Relaxed surfaces of TiCoP (Pnma)

Miller indices refer to the conventional cell with roughly a = 6.0 Å, b = 3.5 Å, c = 6.8 Å. A slab's termination, or an adsorbate's site, needn't be the most stable one. Unless it was free, the lattice is the bulk crystal's, which may come from another functional.

A (210) slab with H added as an adsorbate (Co16HP16Ti16), relaxed in RPBE with the first 24 atoms held:
49
Lattice="6.8908 0 0 0 9.3774 0 0 0 22.9551" pbc="T T F"
P 2.584 2.321 6.07
P 0.861 7.009 6.07
Ti 1.303 4.538 6.396
Ti 2.142 9.226 6.396
Co 0.47 1.864 6.79
Co 2.975 6.552 6.79
Co 3.829 4.028 6.924
Co 6.507 8.717 6.924
Ti 4.72 1.42 7.237
P 6.036 3.609 7.228
Ti 5.616 6.109 7.237
P 4.3 8.297 7.228
P 0.824 0.383 8.459
P 2.621 5.072 8.459
Ti 2.203 2.55 8.638
Ti 1.242 7.239 8.638
Co 0.419 4.543 8.966
Co 3.027 9.231 8.966
Co 6.447 2.098 9.173
Co 3.889 6.787 9.173
Ti 4.7 4.087 9.504
Ti 5.636 8.776 9.504
P 4.271 1.581 9.723
P 6.065 6.27 9.723
P 0.827 3.105 10.74
P 2.62 7.795 10.729
Ti 1.252 0.602 10.949
Ti 2.197 5.291 10.953
Co 3.008 2.598 11.296
Co 0.445 7.277 11.286
Co 3.861 0.143 11.476
Co 6.478 4.833 11.486
Ti 5.643 2.137 11.815
Ti 4.682 6.815 11.822
P 4.278 4.31 12.003
P 6.062 8.993 11.991
P 2.594 1.085 13.207
Ti 1.271 3.284 13.238
P 0.853 5.787 13.212
Ti 2.178 7.957 13.208
Co 0.383 0.672 13.519
Co 3.058 5.33 13.597
Co 3.895 2.844 13.713
Co 6.415 7.526 13.664
Ti 4.747 0.156 14.056
Ti 5.597 4.849 14.061
P 6.03 2.375 14.374
P 4.308 7.074 14.385
H 2.821 3.903 14.498

A (210) slab with OH added as an adsorbate (Co16HOP16Ti16), relaxed in RPBE with the first 24 atoms held:
50
Lattice="6.8908 0 0 0 9.3774 0 0 0 22.9551" pbc="T T F"
P 2.584 2.321 6.07
P 0.861 7.009 6.07
Ti 1.303 4.538 6.396
Ti 2.142 9.226 6.396
Co 0.47 1.864 6.79
Co 2.975 6.552 6.79
Co 3.829 4.028 6.924
Co 6.507 8.717 6.924
Ti 4.72 1.42 7.237
P 6.036 3.609 7.228
Ti 5.616 6.109 7.237
P 4.3 8.297 7.228
P 0.824 0.383 8.459
P 2.621 5.072 8.459
Ti 2.203 2.55 8.638
Ti 1.242 7.239 8.638
Co 0.419 4.543 8.966
Co 3.027 9.231 8.966
Co 6.447 2.098 9.173
Co 3.889 6.787 9.173
Ti 4.7 4.087 9.504
Ti 5.636 8.776 9.504
P 4.271 1.581 9.723
P 6.065 6.27 9.723
P 0.82 3.104 10.729
P 2.618 7.799 10.735
Ti 2.184 5.294 10.943
Ti 1.245 0.592 10.968
Co 2.999 2.584 11.277
Co 0.434 7.295 11.281
Co 3.863 0.149 11.486
Co 6.464 4.837 11.479
Ti 5.643 2.123 11.824
Ti 4.686 6.822 11.798
P 4.264 4.297 11.981
P 6.036 9.006 12.054
P 2.62 1.079 13.23
Ti 1.287 3.276 13.196
P 0.849 5.784 13.204
Ti 2.175 7.963 13.22
Co 3.045 5.333 13.506
Co 0.398 0.666 13.561
Co 3.925 2.844 13.661
Co 6.411 7.524 13.67
Ti 5.603 4.843 14.036
P 6.076 2.42 14.336
P 4.3 7.01 14.333
Ti 4.711 0.173 14.396
O 4.505 0.308 16.209
H 4.499 1.04 16.841
